Relaxed surfaces of PdMo2 (P-1)

Miller indices refer to the conventional cell with roughly a = 2.7 Å, b = 15.5 Å, c = 15.4 Å, alpha = 92.7°, beta = 93.2°, gamma = 91.7°. A slab's termination, or an adsorbate's site, needn't be the most stable one. Unless it was free, the lattice is the bulk crystal's, which may come from another functional.

A (001) slab (28 Mo and 14 Pd atoms), relaxed in r2SCAN:
42
Lattice="2.7122 0 0 0.4556 15.4763 0 0 0 27.9424" pbc="T T F"
Pd 2.584 10.375 7.273
Pd 0.23 2.803 7.432
Pd 2.142 5.43 7.439
Pd 1.093 7.935 7.382
Pd 1.27 0.264 7.473
Pd 2.572 13.091 7.622
Mo 2.495 9.012 9.498
Mo 1.473 11.5 9.462
Mo 2.527 1.287 9.591
Mo 1.585 3.842 9.555
Mo 0.734 6.405 9.57
Mo 1.016 14.292 9.625
Mo 0.711 2.58 11.74
Mo 1.582 7.72 11.741
Mo 0.682 10.297 11.715
Mo 2.542 12.831 11.69
Mo 2.495 5.146 11.764
Mo 1.861 15.431 11.867
Mo 1.623 11.581 13.939
Pd 2.542 1.353 13.977
Mo 1.545 3.896 14.003
Mo 0.673 6.455 13.979
Mo 2.495 9.021 13.964
Pd 0.626 14.123 13.966
Mo 1.307 0.045 16.076
Mo 2.486 5.18 16.228
Mo 1.586 7.756 16.201
Mo 0.673 10.331 16.179
Mo 2.457 12.896 16.202
Mo 0.626 2.645 16.253
Mo 2.152 1.184 18.317
Mo 0.673 6.464 18.445
Mo 2.434 9.071 18.373
Mo 1.583 11.634 18.387
Mo 0.641 14.189 18.352
Mo 1.694 3.976 18.48
Pd 0.595 2.385 20.32
Pd 1.026 10.046 20.503
Pd 2.938 12.674 20.51
Pd 1.898 15.212 20.469
Pd 2.074 7.541 20.56
Pd 0.583 5.101 20.67

A (001) slab with F added as an adsorbate (1 F, 84 Mo and 42 Pd atoms), relaxed in r2SCAN with the first 72 atoms held:
127
Lattice="8.1367 0 0 0.4556 15.4763 0 0 0 27.9424" pbc="T T F"
Pd 2.584 10.375 6.023
Pd 5.297 10.375 6.023
Pd 8.009 10.375 6.023
Pd 1.093 7.935 6.132
Pd 3.806 7.935 6.132
Pd 6.518 7.935 6.132
Pd 1.27 0.264 6.223
Pd 3.982 0.264 6.223
Pd 6.694 0.264 6.223
Pd 0.23 2.803 6.182
Pd 2.942 2.803 6.182
Pd 5.654 2.803 6.182
Pd 2.142 5.43 6.189
Pd 4.854 5.43 6.189
Pd 7.567 5.43 6.189
Pd 2.572 13.091 6.372
Pd 5.285 13.091 6.372
Pd 7.997 13.091 6.372
Mo 2.495 9.012 8.248
Mo 5.207 9.012 8.248
Mo 7.919 9.012 8.248
Mo 1.473 11.5 8.212
Mo 4.186 11.5 8.212
Mo 6.898 11.5 8.212
Mo 2.527 1.287 8.341
Mo 5.239 1.287 8.341
Mo 7.951 1.287 8.341
Mo 1.585 3.842 8.305
Mo 4.298 3.842 8.305
Mo 7.01 3.842 8.305
Mo 0.734 6.405 8.32
Mo 3.446 6.405 8.32
Mo 6.158 6.405 8.32
Mo 1.016 14.292 8.375
Mo 3.728 14.292 8.375
Mo 6.44 14.292 8.375
Mo 2.542 12.831 10.44
Mo 5.254 12.831 10.44
Mo 7.966 12.831 10.44
Mo 0.711 2.58 10.49
Mo 3.423 2.58 10.49
Mo 6.135 2.58 10.49
Mo 2.495 5.146 10.514
Mo 5.207 5.146 10.514
Mo 7.92 5.146 10.514
Mo 1.582 7.72 10.491
Mo 4.294 7.72 10.491
Mo 7.007 7.72 10.491
Mo 0.682 10.297 10.465
Mo 3.394 10.297 10.465
Mo 6.106 10.297 10.465
Mo 1.861 15.431 10.617
Mo 4.573 15.431 10.617
Mo 7.285 15.431 10.617
Pd 2.542 1.353 12.727
Pd 5.254 1.353 12.727
Pd 7.966 1.353 12.727
Mo 0.673 6.455 12.729
Mo 3.385 6.455 12.729
Mo 6.097 6.455 12.729
Mo 2.495 9.021 12.714
Mo 5.207 9.021 12.714
Mo 7.92 9.021 12.714
Mo 1.623 11.581 12.689
Mo 4.335 11.581 12.689
Mo 7.048 11.581 12.689
Pd 0.626 14.123 12.716
Pd 3.338 14.123 12.716
Pd 6.051 14.123 12.716
Mo 1.545 3.896 12.753
Mo 4.257 3.896 12.753
Mo 6.969 3.896 12.753
Mo 1.306 0.041 14.824
Mo 4.012 0.041 14.839
Mo 6.733 0.044 14.827
Mo 7.009 7.753 14.949
Mo 0.665 10.333 14.931
Mo 3.381 10.325 14.926
Mo 6.093 10.326 14.923
Mo 0.639 2.641 15.005
Mo 3.351 2.648 14.995
Mo 6.059 2.646 15.002
Mo 2.485 5.178 14.971
Mo 5.197 5.18 14.97
Mo 7.909 5.177 14.972
Mo 1.584 7.754 14.951
Mo 4.297 7.751 14.951
Mo 2.46 12.89 14.956
Mo 5.179 12.883 14.957
Mo 7.885 12.894 14.954
Mo 2.138 1.167 17.095
Mo 4.851 1.175 17.069
Mo 7.574 1.171 17.064
Mo 2.43 9.071 17.109
Mo 5.152 9.086 17.114
Mo 7.851 9.075 17.119
Mo 1.566 11.618 17.141
Mo 0.636 14.184 17.088
Mo 3.36 14.181 17.099
Mo 6.066 14.182 17.116
Mo 1.686 3.957 17.221
Mo 4.396 3.966 17.219
Mo 7.11 3.97 17.217
Mo 3.379 6.447 17.188
Mo 6.096 6.449 17.191
Mo 0.672 6.451 17.195
Mo 4.279 11.642 17.152
Mo 7.002 11.635 17.185
Pd 0.588 2.385 19.073
Pd 3.303 2.394 19.074
Pd 6.014 2.387 19.067
Pd 3.74 10.03 19.25
Pd 2.892 12.652 19.242
Pd 1.917 15.207 19.226
Pd 4.635 15.23 19.222
Pd 7.334 15.225 19.212
Pd 2.075 7.525 19.303
Pd 4.787 7.531 19.297
Pd 7.499 7.525 19.306
Pd 1.023 10.016 19.256
Pd 6.446 10.022 19.274
Pd 5.614 12.65 19.27
Pd 8.331 12.652 19.262
Pd 0.587 5.092 19.419
Pd 3.301 5.099 19.42
Pd 6.011 5.096 19.42
F 1.598 13.543 20.88

A (001) slab with F added as an adsorbate (1 F, 84 Mo and 42 Pd atoms), relaxed in r2SCAN with the first 72 atoms held:
127
Lattice="8.1367 0 0 0.4556 15.4763 0 0 0 27.9424" pbc="T T F"
Pd 2.584 10.375 6.023
Pd 5.297 10.375 6.023
Pd 8.009 10.375 6.023
Pd 1.093 7.935 6.132
Pd 3.806 7.935 6.132
Pd 6.518 7.935 6.132
Pd 1.27 0.264 6.223
Pd 3.982 0.264 6.223
Pd 6.694 0.264 6.223
Pd 0.23 2.803 6.182
Pd 2.942 2.803 6.182
Pd 5.654 2.803 6.182
Pd 2.142 5.43 6.189
Pd 4.854 5.43 6.189
Pd 7.567 5.43 6.189
Pd 2.572 13.091 6.372
Pd 5.285 13.091 6.372
Pd 7.997 13.091 6.372
Mo 2.495 9.012 8.248
Mo 5.207 9.012 8.248
Mo 7.919 9.012 8.248
Mo 1.473 11.5 8.212
Mo 4.186 11.5 8.212
Mo 6.898 11.5 8.212
Mo 2.527 1.287 8.341
Mo 5.239 1.287 8.341
Mo 7.951 1.287 8.341
Mo 1.585 3.842 8.305
Mo 4.298 3.842 8.305
Mo 7.01 3.842 8.305
Mo 0.734 6.405 8.32
Mo 3.446 6.405 8.32
Mo 6.158 6.405 8.32
Mo 1.016 14.292 8.375
Mo 3.728 14.292 8.375
Mo 6.44 14.292 8.375
Mo 2.542 12.831 10.44
Mo 5.254 12.831 10.44
Mo 7.966 12.831 10.44
Mo 0.711 2.58 10.49
Mo 3.423 2.58 10.49
Mo 6.135 2.58 10.49
Mo 2.495 5.146 10.514
Mo 5.207 5.146 10.514
Mo 7.92 5.146 10.514
Mo 1.582 7.72 10.491
Mo 4.294 7.72 10.491
Mo 7.007 7.72 10.491
Mo 0.682 10.297 10.465
Mo 3.394 10.297 10.465
Mo 6.106 10.297 10.465
Mo 1.861 15.431 10.617
Mo 4.573 15.431 10.617
Mo 7.285 15.431 10.617
Pd 2.542 1.353 12.727
Pd 5.254 1.353 12.727
Pd 7.966 1.353 12.727
Mo 0.673 6.455 12.729
Mo 3.385 6.455 12.729
Mo 6.097 6.455 12.729
Mo 2.495 9.021 12.714
Mo 5.207 9.021 12.714
Mo 7.92 9.021 12.714
Mo 1.623 11.581 12.689
Mo 4.335 11.581 12.689
Mo 7.048 11.581 12.689
Pd 0.626 14.123 12.716
Pd 3.338 14.123 12.716
Pd 6.051 14.123 12.716
Mo 1.545 3.896 12.753
Mo 4.257 3.896 12.753
Mo 6.969 3.896 12.753
Mo 4.043 0.009 14.847
Mo 6.748 0.008 14.845
Mo 1.325 0.015 14.856
Mo 6.997 7.75 14.947
Mo 4.286 7.751 14.942
Mo 0.658 10.325 14.925
Mo 3.37 10.326 14.924
Mo 6.084 10.327 14.926
Mo 2.453 12.872 14.924
Mo 5.163 12.87 14.923
Mo 7.875 12.871 14.923
Mo 0.685 2.587 15.023
Mo 3.402 2.58 15.024
Mo 6.116 2.582 15.021
Mo 2.463 5.175 14.961
Mo 5.17 5.179 14.966
Mo 7.886 5.179 14.962
Mo 1.576 7.747 14.951
Mo 0.646 14.185 17.039
Mo 3.365 14.17 17.041
Mo 6.08 14.186 17.045
Mo 2.443 9.083 17.121
Mo 5.148 9.07 17.113
Mo 7.869 9.082 17.113
Mo 1.552 11.64 17.139
Mo 4.263 11.635 17.139
Mo 6.978 11.641 17.133
Mo 2.521 1.315 17.183
Mo 5.238 1.343 17.204
Mo 7.96 1.341 17.22
Mo 1.563 3.939 17.155
Mo 4.287 3.943 17.164
Mo 6.989 3.94 17.174
Mo 0.648 6.486 17.166
Mo 3.361 6.48 17.2
Mo 6.065 6.487 17.178
Pd 1.854 15.21 19.096
Pd 4.567 15.219 19.092
Pd 7.278 15.225 19.106
Pd 2.866 12.659 19.246
Pd 5.58 12.666 19.239
Pd 8.293 12.669 19.241
Pd 1.262 2.449 19.319
Pd 3.967 2.455 19.301
Pd 6.687 2.464 19.32
Pd 0.218 4.966 19.302
Pd 2.93 4.962 19.309
Pd 5.653 4.977 19.318
Pd 2.003 7.533 19.278
Pd 4.719 7.53 19.289
Pd 7.427 7.519 19.274
Pd 1.049 10.079 19.263
Pd 3.762 10.072 19.264
Pd 6.475 10.073 19.254
F 2.634 3.313 20.945
